Relaxed crystal structures

BaMn4SiP2 (P4/mmm), relaxed in r2SCAN:
{"group": "P4/mmm", "cell": {"a": 4.066, "c": 9.46}, "sites": [["Ba", "1a", 0, 0, 0], ["Si", "1b", 0, 0, 0.5], ["Mn", "4i", 0, 0.5, 0.3446], ["P", "2h", 0.5, 0.5, 0.2007]]}

Ba3Mn2Ni4P6 (I4/mmm), relaxed in r2SCAN:
{"group": "I4/mmm", "cell": {"a": 3.96, "c": 36.94}, "sites": [["Ba", "2a", 0, 0, 0], ["Ba", "4e", 0, 0, 0.3397], ["Mn", "4d", 0, 0.5, 0.25], ["Ni", "8g", 0, 0.5, 0.0802], ["P", "4e", 0, 0, 0.4482], ["P", "4e", 0, 0, 0.1084], ["P", "4e", 0, 0, 0.2124]]}

Sr3Mn2Ni4P6 (I4/mmm), relaxed in r2SCAN:
{"group": "I4/mmm", "cell": {"a": 3.919, "c": 34.628}, "sites": [["Sr", "2a", 0, 0, 0], ["Sr", "4e", 0, 0, 0.341], ["Mn", "4d", 0, 0.5, 0.25], ["Ni", "8g", 0, 0.5, 0.0788], ["P", "4e", 0, 0, 0.4524], ["P", "4e", 0, 0, 0.1097], ["P", "4e", 0, 0, 0.2096]]}

BaMnRhP2 (P4/nmm), relaxed in r2SCAN:
{"group": "P4/nmm", "origin": 2, "cell": {"a": 3.995, "c": 12.873}, "sites": [["Ba", "2c", 0.25, 0.25, 0.7447], ["Mn", "2a", 0.75, 0.25, 0], ["Rh", "2b", 0.75, 0.25, 0.5], ["P", "2c", 0.25, 0.25, 0.1069], ["P", "2c", 0.25, 0.25, 0.404]]}
